Relaxed surfaces of AgSn4Se5 (I4/m)

Miller indices refer to the conventional cell with roughly a = 9.4 Å, c = 5.9 Å. A slab's termination, or an adsorbate's site, needn't be the most stable one. Unless it was free, the lattice is the bulk crystal's, which may come from another functional.

A (100) slab with N added as an adsorbate (2 Ag, 1 N, 10 Se and 8 Sn atoms), relaxed in RPBE with the first 12 atoms held:
21
Lattice="5.9499 0 0 0 9.5616 0 0 0 23.0291" pbc="T T F"
Se 0 0.862 5.969
Sn 2.975 0.698 6.083
Se 2.975 7.599 6.862
Sn 0 7.739 7.012
Se 0 4.761 7.902
Ag 2.975 4.783 8.04
Sn 0 2.015 8.504
Se 2.975 1.92 8.621
Se 0 8.546 9.719
Sn 2.975 8.664 9.902
Sn 0 5.679 10.627
Se 2.975 5.797 10.81
Sn 2.875 2.975 12.081
Se 5.77 2.965 12.186
Se 3.11 0.026 12.68
Ag 5.861 0.229 12.748
Sn 3.082 6.838 13.414
N 5.091 6.438 14.187
Se 0.473 7.709 14.367
Se 2.654 4.331 14.525
Sn 5.447 4.336 14.773

A (100) slab with N added as an adsorbate (2 Ag, 1 N, 10 Se and 8 Sn atoms), relaxed in RPBE with the first 12 atoms held:
21
Lattice="5.9499 0 0 0 9.5616 0 0 0 23.0291" pbc="T T F"
Se 0 0.862 5.969
Sn 2.975 0.698 6.083
Se 2.975 7.599 6.862
Sn 0 7.739 7.012
Se 0 4.761 7.902
Ag 2.975 4.783 8.04
Sn 0 2.015 8.504
Se 2.975 1.92 8.621
Se 0 8.546 9.719
Sn 2.975 8.664 9.902
Sn 0 5.679 10.627
Se 2.975 5.797 10.81
Sn 2.991 2.964 11.926
Se 5.651 3.122 12.462
Se 3.02 0.102 12.654
Ag 0.097 0.368 12.684
Sn 2.839 7.009 13.322
Se 0.23 7.208 13.707
Se 2.472 3.918 14.496
N 3.497 5.453 14.627
Sn 5.563 4.781 14.923

A (100) slab (2 Ag, 10 Se and 8 Sn atoms), relaxed in RPBE with the first 12 atoms held:
20
Lattice="5.9499 0 0 0 9.5616 0 0 0 23.0291" pbc="T T F"
Se 0 0.862 5.969
Sn 2.975 0.698 6.083
Se 2.975 7.599 6.862
Sn 0 7.739 7.012
Se 0 4.761 7.902
Ag 2.975 4.783 8.04
Sn 0 2.015 8.504
Se 2.975 1.92 8.621
Se 0 8.546 9.719
Sn 2.975 8.664 9.902
Sn 0 5.679 10.627
Se 2.975 5.797 10.81
Se 0.006 2.858 11.905
Sn 2.978 2.784 12.035
Ag 5.947 9.545 12.494
Se 2.989 0.03 12.627
Sn 2.966 6.622 13.515
Se 0.015 6.765 13.676
Sn 5.945 4.102 14.434
Se 2.988 3.924 14.576

A (100) slab with OH added as an adsorbate (2 Ag, 1 H, 1 O, 10 Se and 8 Sn atoms), relaxed in RPBE with the first 12 atoms held:
22
Lattice="5.9499 0 0 0 9.5616 0 0 0 23.0291" pbc="T T F"
Se 0 0.862 5.969
Sn 2.975 0.698 6.083
Se 2.975 7.599 6.862
Sn 0 7.739 7.012
Se 0 4.761 7.902
Ag 2.975 4.783 8.04
Sn 0 2.015 8.504
Se 2.975 1.92 8.621
Se 0 8.546 9.719
Sn 2.975 8.664 9.902
Sn 0 5.679 10.627
Se 2.975 5.797 10.81
Se 5.941 2.908 11.646
Sn 2.939 2.627 11.895
Se 2.942 9.539 12.587
Ag 5.506 9.163 13.341
Se 0.094 6.593 13.541
Sn 2.891 6.422 13.555
Sn 5.93 3.444 14.359
Se 2.935 3.693 14.517
O 0.046 1.384 14.87
H 0.919 1.186 15.253

A (001) slab (4 Ag, 20 Se and 16 Sn atoms), relaxed in r2SCAN+rVV10:
40
Lattice="9.2903 0 0 0 9.2903 0 0 0 23.1389" pbc="T T F"
Sn 3.762 1.876 7.188
Sn 7.414 3.762 7.188
Sn 1.876 5.528 7.188
Sn 5.528 7.414 7.188
Se 6.629 0.901 7.254
Se 0.901 2.662 7.254
Se 8.39 6.629 7.254
Se 2.662 8.39 7.254
Ag 0 0 7.439
Se 4.645 4.645 7.526
Se 3.747 1.828 9.94
Se 7.462 3.747 9.94
Se 1.828 5.543 9.94
Se 5.543 7.462 9.94
Sn 6.514 0.888 9.956
Sn 0.888 2.776 9.956
Sn 8.402 6.514 9.956
Sn 2.776 8.402 9.956
Ag 4.645 4.645 10.184
Se 0 0 10.318
Se 4.645 4.645 12.821
Ag 0 0 12.954
Se 6.474 0.898 13.199
Sn 3.757 1.869 13.183
Se 0.898 2.817 13.199
Sn 7.421 3.757 13.183
Sn 1.869 5.533 13.183
Se 8.393 6.474 13.199
Sn 5.533 7.421 13.183
Se 2.817 8.393 13.199
Se 0 0 15.613
Ag 4.645 4.645 15.7
Se 3.744 1.984 15.885
Se 7.307 3.744 15.885
Se 1.984 5.546 15.885
Se 5.546 7.307 15.885
Sn 6.521 0.883 15.951
Sn 0.883 2.769 15.951
Sn 8.407 6.521 15.951
Sn 2.769 8.407 15.951

A (310) slab (4 Ag, 20 Se and 16 Sn atoms), relaxed in r2SCAN+rVV10 with the first 20 atoms held:
40
Lattice="5.8259 0 0 2.913 14.6892 0 0 0 23.2938" pbc="T T F"
Sn 5.826 2.968 10.138
Sn 2.913 11.711 10.148
Se 5.826 11.728 10.15
Sn 2.913 0.04 10.208
Se 5.826 0.024 10.206
Se 2.913 2.966 10.154
Ag 2.913 5.876 10.178
Se 5.826 5.876 10.178
Se 2.913 8.786 10.202
Sn 5.826 8.783 10.218
Ag 0 0 13.116
Se 2.913 0 13.116
Se 5.826 2.91 13.139
Sn 5.826 5.836 13.086
Se 2.913 5.852 13.088
Se 5.826 8.837 13.144
Sn 2.913 8.854 13.146
Se 2.913 11.779 13.092
Sn 5.826 11.782 13.076
Sn 2.913 2.908 13.156
Se 2.913 5.901 7.308
Se 5.826 8.861 7.331
Sn 2.913 2.905 7.352
Se 5.826 2.941 7.362
Sn 5.826 5.946 7.425
Sn 2.913 8.769 7.402
Se 2.913 11.734 7.356
Ag 5.826 11.731 7.4
Sn 2.913 14.553 7.38
Se 5.826 14.626 7.395
Se 2.913 2.934 15.932
Sn 5.826 2.971 15.941
Se 5.826 5.939 15.899
Sn 2.913 6.012 15.914
Se 2.913 8.831 15.938
Ag 5.826 8.834 15.894
Sn 2.913 11.796 15.892
Sn 5.826 14.619 15.869
Se 5.826 11.703 15.963
Se 2.913 14.664 15.986

A (411) slab (5 Ag, 25 Se and 20 Sn atoms), relaxed in r2SCAN+rVV10 with the first 20 atoms held:
50
Lattice="10.9327 0 0 -0.7096 10.9429 0 0 0 24.6482" pbc="T T F"
Sn 6.343 9.89 10.368
Se 8.604 1.4 10.539
Sn 10.156 3.853 10.709
Se 0.824 6.31 10.983
Sn 2.422 8.847 11.144
Se 4.718 0.349 11.403
Ag 6.276 2.8 11.589
Se 7.833 5.251 11.776
Sn 9.42 7.695 12.035
Se 0.085 10.232 12.195
Sn 2.395 1.746 12.469
Se 3.947 4.2 12.64
Sn 5.499 6.653 12.811
Se 7.1 9.11 13.085
Sn 9.407 0.704 13.245
Se 0.061 3.148 13.505
Ag 1.619 5.599 13.691
Se 3.176 8.05 13.877
Sn 4.763 10.495 14.136
Se 7.07 2.089 14.297
Se 2.555 6.056 7.276
Ag 3.825 8.267 7.763
Sn 7.877 2.204 7.947
Se 5.397 10.367 7.861
Se 9.434 4.551 8.184
Sn 0.298 7.149 8.267
Sn 4.057 0.985 8.734
Se 1.39 9.705 8.692
Se 5.639 3.406 8.906
Sn 7.222 5.978 9.114
Se 8.575 8.571 9.501
Ag 10.868 0.081 9.611
Sn 3.094 4.91 9.652
Se 1.497 2.558 9.772
Se 4.782 7.486 10.264
Sn 8.703 4.584 14.702
Sn 0.867 9.577 14.844
Se 10.038 7.076 14.97
Se 3.223 0.893 15.141
Sn 4.683 3.592 15.228
Se 6.087 6.01 15.6
Ag 7.857 8.398 15.649
Se 10.067 0.111 15.976
Sn 0.74 2.444 16.159
Se 2.263 5.043 16.279
Sn 3.884 7.333 16.5
Se 5.775 9.743 16.586
Sn 7.714 1.192 16.856
Se 9.584 3.951 17.236
Sn 0.093 6.238 17.377

A (211) slab (8 Ag, 40 Se and 32 Sn atoms), relaxed in r2SCAN+rVV10:
80
Lattice="10.9327 0 0 4.6569 13.5968 0 0 0 27.9307" pbc="T T F"
Se 13.382 13.006 7.55
Sn 7.78 1.931 7.571
Sn 10.155 9.093 7.731
Se 6.967 5.196 7.881
Se 9.518 11.728 7.888
Sn 3.765 1.539 8.176
Sn 6.317 8.014 8.227
Se 3.084 4.236 8.631
Se 5.567 10.883 8.65
Se 9.917 2.695 9.105
Ag 15.547 13.492 9.067
Se 12.426 9.381 9.203
Sn 9.275 5.437 9.293
Ag 2.542 6.864 9.49
Sn 11.713 12.296 9.471
Se 6.05 1.488 9.79
Se 8.509 8.497 9.876
Sn 5.485 4.552 10.027
Sn 7.833 11.316 10.054
Se 2.296 0.602 10.251
Se 4.973 7.357 10.515
Sn 1.598 3.324 10.811
Sn 4.045 10.139 10.768
Se 11.677 6.118 11.425
Se 13.971 12.843 11.354
Sn 8.588 2.137 11.55
Se 7.978 4.997 11.743
Sn 10.972 8.91 11.691
Se 10.144 11.747 12.012
Ag 4.678 0.89 12.306
Ag 7.059 7.666 12.421
Se 3.762 3.618 12.585
Se 6.145 10.495 12.663
Sn 5.368 13.298 12.996
Sn 3.054 6.516 13.06
Se 10.75 2.564 13.269
Se 13.16 9.337 13.415
Sn 10.086 5.361 13.608
Sn 12.385 12.167 13.636
Se 7.012 1.294 13.972
Se 9.287 8.208 13.958
Sn 6.213 4.141 14.322
Sn 8.571 10.932 14.294
Se 3.14 0.165 14.516
Se 5.549 6.938 14.662
Sn 2.313 2.987 14.871
Sn 4.655 9.801 14.935
Se 12.537 5.884 15.345
Se 14.811 12.604 15.268
Ag 9.24 1.836 15.51
Ag 11.621 8.613 15.625
Se 10.812 11.353 15.918
Sn 5.327 0.592 16.239
Se 8.321 4.505 16.188
Sn 7.711 7.365 16.38
Se 4.622 3.384 16.506
Se 6.985 10.256 16.577
Sn 3.769 6.178 17.119
Sn 5.978 12.96 17.163
Se 11.326 2.145 17.416
Se 3.071 8.901 17.679
Sn 10.814 4.95 17.904
Sn 13.123 11.783 17.877
Se 7.79 1.005 18.054
Se 10.249 8.014 18.141
Ag 2.825 2.638 18.44
Sn 9.244 10.803 18.459
Sn 7.024 4.066 18.638
Se 3.874 0.121 18.727
Se 6.382 6.808 18.825
Ag 5.409 9.607 18.864
Se 2.283 5.266 19.3
Se 4.457 12.216 19.28
Sn 9.982 1.488 19.704
Sn 12.535 7.964 19.754
Se 11.438 11.372 20.043
Se 9.332 4.306 20.05
Sn 6.145 0.409 20.199
Sn 8.519 7.572 20.359
Se 7.574 10.093 20.381

A (100) slab (3 Ag, 15 Se and 12 Sn atoms), relaxed in r2SCAN+rVV10:
30
Lattice="5.8259 0 0 0 9.2903 0 0 0 27.4446" pbc="T T F"
Se 0 0.849 7.322
Sn 2.913 0.752 7.277
Se 2.913 7.419 8.177
Sn 0 7.513 8.222
Se 0 4.576 9.106
Ag 2.913 4.672 9.238
Se 2.913 1.872 9.832
Sn 0 1.933 9.864
Se 0 8.306 10.899
Sn 2.913 8.345 10.908
Sn 0 5.442 11.761
Se 2.913 5.578 11.889
Se 0 2.717 12.811
Sn 2.913 2.72 12.852
Ag 0 0 13.722
Se 2.913 0 13.722
Se 0 6.573 14.633
Sn 2.913 6.571 14.593
Se 2.913 3.713 15.555
Sn 0 3.848 15.684
Sn 2.913 0.945 16.536
Se 0 0.984 16.546
Sn 0 7.358 17.581
Se 2.913 7.418 17.613
Ag 2.913 4.618 18.206
Se 0 4.714 18.339
Sn 0 1.778 19.222
Se 2.913 1.871 19.268
Se 0 8.441 20.123
Sn 2.913 8.538 20.168

A (110) slab (4 Ag, 20 Se and 16 Sn atoms), relaxed in r2SCAN+rVV10:
40
Lattice="5.8259 0 0 0 13.1384 0 0 0 27.5384" pbc="T T F"
Se 2.913 13.025 7.26
Ag 0 0.075 7.624
Sn 2.913 2.34 8.448
Se 0 2.655 8.446
Se 2.913 9.12 8.62
Sn 0 9.073 8.665
Sn 2.913 11.689 9.618
Sn 0 5.216 9.701
Se 0 11.616 9.777
Se 2.913 5.323 9.872
Se 2.913 1.327 11.035
Sn 0 1.44 11.115
Sn 2.913 7.889 11.122
Se 0 7.949 11.211
Se 0 4.085 12.244
Sn 2.913 4.073 12.302
Se 2.913 10.593 12.515
Sn 0 10.551 12.576
Ag 2.913 0.032 13.676
Se 0 0.068 13.716
Se 2.913 6.501 13.822
Ag 0 6.538 13.863
Se 0 9.115 15.023
Sn 2.913 9.156 14.962
Sn 0 2.497 15.236
Se 2.913 2.484 15.295
Se 2.913 11.759 16.327
Sn 2.913 5.13 16.423
Sn 0 11.818 16.417
Se 0 5.242 16.503
Se 0 1.246 17.667
Sn 2.913 1.353 17.837
Se 2.913 8.091 17.761
Sn 0 8.019 17.92
Se 0 10.587 18.918
Sn 2.913 10.635 18.874
Se 2.913 3.914 19.092
Sn 0 4.229 19.09
Ag 2.913 6.495 19.914
Se 0 6.683 20.278

A (150) slab (6 Ag, 30 Se and 24 Sn atoms), relaxed in r2SCAN+rVV10:
60
Lattice="5.8259 0 0 2.913 23.6856 0 0 0 26.3563" pbc="T T F"
Sn 2.913 2.343 7.349
Se 5.826 2.177 7.378
Sn 2.913 19.452 7.64
Se 5.826 19.565 7.673
Se 5.826 23.643 8.698
Ag 2.913 23.577 8.761
Se 2.913 17.082 9.065
Sn 5.826 17.201 9.116
Sn 2.913 10.422 9.419
Se 5.826 10.548 9.412
Sn 5.826 3.822 9.506
Se 2.913 3.826 9.677
Se 2.913 21.113 9.882
Sn 5.826 21.073 9.991
Se 5.826 14.549 10.54
Se 2.913 8.027 10.739
Sn 5.826 8.085 10.719
Ag 2.913 14.673 10.681
Sn 2.913 1.377 11.133
Se 5.826 1.571 11.191
Se 5.826 18.575 11.563
Se 2.913 12 11.719
Sn 5.826 12.069 11.666
Sn 2.913 18.621 11.66
Ag 2.913 5.431 12.149
Se 5.826 5.439 12.295
Se 5.826 22.532 12.674
Sn 2.913 22.471 12.75
Sn 5.826 15.959 13.016
Se 2.913 16.144 13.11
Se 5.826 9.363 13.246
Sn 2.913 9.549 13.34
Sn 5.826 3.037 13.606
Se 2.913 2.976 13.682
Se 2.913 20.069 14.062
Ag 5.826 20.077 14.208
Se 5.826 13.508 14.637
Sn 5.826 6.886 14.697
Sn 2.913 13.438 14.691
Se 2.913 6.933 14.793
Se 5.826 0.251 15.166
Sn 2.913 0.445 15.224
Sn 2.913 17.423 15.637
Se 5.826 17.481 15.617
Ag 5.826 10.835 15.675
Se 2.913 10.959 15.817
Sn 2.913 4.434 16.365
Se 5.826 4.395 16.475
Se 5.826 21.682 16.679
Se 2.913 14.96 16.944
Sn 5.826 15.085 16.937
Sn 2.913 21.686 16.85
Sn 2.913 8.307 17.24
Se 5.826 8.426 17.291
Ag 5.826 1.931 17.595
Se 2.913 1.864 17.658
Se 2.913 5.943 18.684
Sn 5.826 6.055 18.717
Sn 5.826 23.165 19.007
Se 2.913 23.331 18.978

A (101) slab (3 Ag, 15 Se and 12 Sn atoms), relaxed in r2SCAN+rVV10 with the first 12 atoms held:
30
Lattice="7.1861 0 0 1.1808 7.0884 0 0 0 28.6885" pbc="T T F"
Sn 2.361 6.933 11.617
Se 7.214 2.484 12.136
Ag 6.005 5.088 12.613
Se 3.616 0.603 13.09
Sn 2.464 3.242 13.608
Se 1.189 5.918 14.083
Sn 6.046 1.49 14.612
Se 4.824 4.087 15.081
Sn 3.603 6.684 15.549
Se 1.274 2.256 16.078
Sn 7.185 4.932 16.553
Se 4.853 0.483 17.071
Se 2.052 4.784 7.344
Ag 7.122 0.044 8.036
Se 6.083 2.466 8.207
Sn 4.423 5.31 8.514
Se 2.406 0.981 9.224
Sn 1.041 3.57 9.496
Se 7.135 6.094 10.377
Sn 4.79 1.665 10.457
Se 3.716 4.284 11.037
Ag 3.68 3.16 17.302
Se 2.345 5.806 18.187
Sn 7.249 1.268 18.564
Se 6.256 4.121 19.308
Sn 5.019 6.739 19.601
Se 2.758 2.448 19.736
Sn 1.447 4.763 20.526
Se 6.014 0.606 21.048
Sn 4.841 2.989 21.395

A (211) slab (4 Ag, 20 Se and 16 Sn atoms), relaxed in r2SCAN+rVV10 with the first 14 atoms held:
40
Lattice="7.1861 0 0 -3.5424 10.3428 0 0 0 27.6466" pbc="T T F"
Se 0.028 4.997 11.601
Sn 4.784 3.279 11.994
Se 2.37 1.651 12.287
Ag 0 0 12.641
Se 1.274 8.691 12.995
Sn -1.14 7.064 13.289
Se 3.616 5.346 13.681
Sn 1.18 3.714 13.965
Se 6.005 2.057 14.332
Sn 3.644 0.4 14.7
Se -2.334 9.111 14.984
Sn 2.422 7.392 15.376
Se 0.008 5.765 15.67
Ag 4.824 4.114 16.024
Sn 2.273 5.848 7.314
Se 0.037 4.501 7.762
Sn 4.722 2.488 7.854
Se 2.422 1.048 8.236
Sn 3.524 9.441 8.481
Se 1.274 7.868 8.861
Se 3.676 4.57 9.371
Ag -1.225 6.26 9.414
Sn 1.18 2.997 9.769
Se 6.053 1.226 9.987
Sn -0.122 10.066 10.451
Se -2.409 8.368 10.666
Sn 2.349 6.689 11.309
Se 2.482 2.358 16.463
Sn 0.111 0.728 16.835
Se 1.166 9.465 16.939
Sn -1.054 7.827 17.532
Se 3.941 6.076 17.688
Sn 1.198 4.597 18.26
Se 6.057 2.971 18.491
Sn 3.562 1.408 18.879
Ag 2.579 8.127 18.972
Se -2.414 9.649 18.984
Se 0.356 6.841 19.597
Sn 4.808 4.885 20.052
Se 2.487 3.441 20.346

A (510) slab (6 Ag, 30 Se and 24 Sn atoms), relaxed in r2SCAN+rVV10 with the first 24 atoms held:
60
Lattice="5.8259 0 0 2.913 23.6856 0 0 0 25.0177" pbc="T T F"
Se 2.913 14.238 10.53
Sn 5.826 14.255 10.53
Sn 2.913 11.253 10.844
Se 5.826 11.269 10.844
Se 2.913 8.356 11.26
Sn 5.826 8.356 11.277
Ag 2.913 5.466 11.598
Se 5.826 5.466 11.598
Se 2.913 2.576 11.935
Sn 5.826 2.576 11.919
Se 2.913 23.348 12.351
Sn 5.826 23.365 12.352
Sn 2.913 20.362 12.666
Se 5.826 20.379 12.666
Se 2.913 17.466 13.082
Sn 5.826 17.466 13.099
Ag 2.913 14.576 13.42
Se 5.826 14.576 13.42
Sn 5.826 11.686 13.741
Se 2.913 11.685 13.757
Sn 2.913 8.789 14.174
Se 5.826 8.772 14.173
Se 2.913 5.803 14.488
Sn 5.826 5.787 14.488
Sn 5.826 16.563 7.243
Se 2.913 16.634 7.282
Se 5.826 13.827 7.693
Sn 2.913 13.848 7.753
Se 2.913 10.862 8.072
Ag 5.826 10.914 8.123
Se 5.826 8.044 8.388
Sn 2.913 8.076 8.484
Se 2.913 5.097 8.754
Sn 5.826 5.222 8.841
Sn 2.913 2.234 9.187
Se 5.826 2.161 9.164
Se 5.826 22.907 9.477
Sn 2.913 22.934 9.573
Se 2.913 20.05 9.747
Ag 5.826 20.141 9.837
Se 5.826 17.237 9.939
Sn 2.913 17.293 9.905
Sn 2.913 2.749 15.113
Se 5.826 2.805 15.079
Ag 2.913 23.586 15.181
Se 5.826 23.677 15.27
Sn 5.826 20.793 15.445
Se 2.913 20.821 15.541
Sn 2.913 17.808 15.831
Se 5.826 17.881 15.853
Sn 5.826 14.82 16.176
Se 2.913 14.945 16.264
Sn 2.913 11.966 16.534
Se 5.826 11.998 16.63
Ag 5.826 9.128 16.895
Se 2.913 9.18 16.946
Sn 2.913 6.194 17.265
Se 5.826 6.215 17.325
Se 2.913 3.408 17.735
Sn 5.826 3.479 17.775

A (210) slab (5 Ag, 25 Se and 20 Sn atoms), relaxed in r2SCAN+rVV10 with the first 18 atoms held:
50
Lattice="5.8259 0 0 0 20.7737 0 0 0 24.352" pbc="T T F"
Sn 0 2.528 10.559
Se 2.913 2.512 10.555
Se 0 5.432 10.92
Sn 2.913 5.437 10.904
Ag 0 8.309 11.355
Se 2.913 8.309 11.355
Se 0 11.187 11.79
Sn 2.913 11.182 11.806
Sn 0 14.091 12.15
Se 2.913 14.107 12.155
Se 0 17.054 12.632
Sn 2.913 17.07 12.637
Sn 0 19.978 12.981
Se 2.913 19.974 12.997
Se 0 2.077 13.432
Ag 2.913 2.077 13.432
Sn 0 4.95 13.883
Se 2.913 4.955 13.867
Se 2.913 0.054 7.209
Ag 0 0.286 7.487
Se 0 2.983 7.729
Sn 2.913 2.741 7.757
Sn 0 5.865 8.147
Se 2.913 5.928 8.161
Se 0 8.833 8.511
Sn 2.913 8.778 8.665
Sn 0 11.632 8.975
Se 2.913 11.74 8.963
Se 0 14.551 9.311
Ag 2.913 14.508 9.36
Se 2.913 17.345 9.59
Sn 0 17.269 9.812
Sn 2.913 20.137 9.796
Se 0 20.325 10.087
Se 0 7.847 14.208
Sn 2.913 7.974 14.35
Se 2.913 10.813 14.667
Sn 0 11.019 14.74
Sn 2.913 13.907 14.966
Se 0 13.76 15.11
Ag 0 16.646 15.391
Se 2.913 16.611 15.461
Sn 2.913 19.614 15.73
Se 0 19.468 15.86
Sn 0 1.49 16.157
Se 2.913 1.552 16.237
Sn 2.913 4.681 16.647
Se 0 4.777 16.703
Se 2.913 7.449 17.015
Sn 0 7.499 16.979

A (231) slab (5 Ag, 25 Se and 20 Sn atoms), relaxed in r2SCAN+rVV10 with the first 18 atoms held:
50
Lattice="7.1861 0 0 -1.282 14.847 0 0 0 25.9023" pbc="T T F"
Se 3.514 11.18 11.004
Sn 6.006 2.736 11.218
Se -0.093 9.195 11.44
Sn 2.402 0.76 11.633
Se 3.542 7.164 11.913
Sn 4.683 13.569 12.193
Se -0.008 5.133 12.386
Sn 1.079 11.593 12.608
Se 3.57 3.149 12.822
Ag 4.723 9.552 13.091
Se -0.028 1.109 13.36
Sn 1.182 7.512 13.574
Se 2.268 13.971 13.797
Sn 4.764 5.536 13.989
Se 5.904 11.94 14.269
Sn 1.14 3.498 14.55
Se 2.354 9.909 14.742
Sn 4.723 1.522 14.964
Sn -0.152 4.068 7.549
Se 5.021 12.504 7.468
Se 1.273 10.431 7.692
Sn 3.607 1.97 8.009
Se 4.938 8.661 8.199
Ag 5.906 14.66 8.56
Se 1.04 6.124 8.717
Sn 2.582 12.621 8.73
Se 4.69 4.238 9.037
Sn 6.228 10.821 9.122
Se 1.097 2.097 9.173
Sn 2.515 8.84 9.596
Se 4.726 0.499 10.045
Sn 5.977 6.983 10.114
Se -0.075 13.118 10.616
Ag 2.409 5 10.742
Se 6.04 7.906 15.269
Ag -0.12 14.173 15.381
Se 2.147 5.921 15.883
Sn 3.46 12.221 15.985
Se 5.974 3.78 16.323
Sn -0.208 10.373 16.497
Ag 3.412 3.857 16.903
Se 2.091 1.632 16.995
Sn 3.405 8.563 17.02
Se 4.547 14.769 17.214
Se 1.141 12.781 17.425
Sn -0.036 6.628 17.459
Se 4.697 10.819 17.945
Sn 6.935 2.146 18.294
Se 1.079 8.92 18.415
Sn 2.247 14.823 18.718
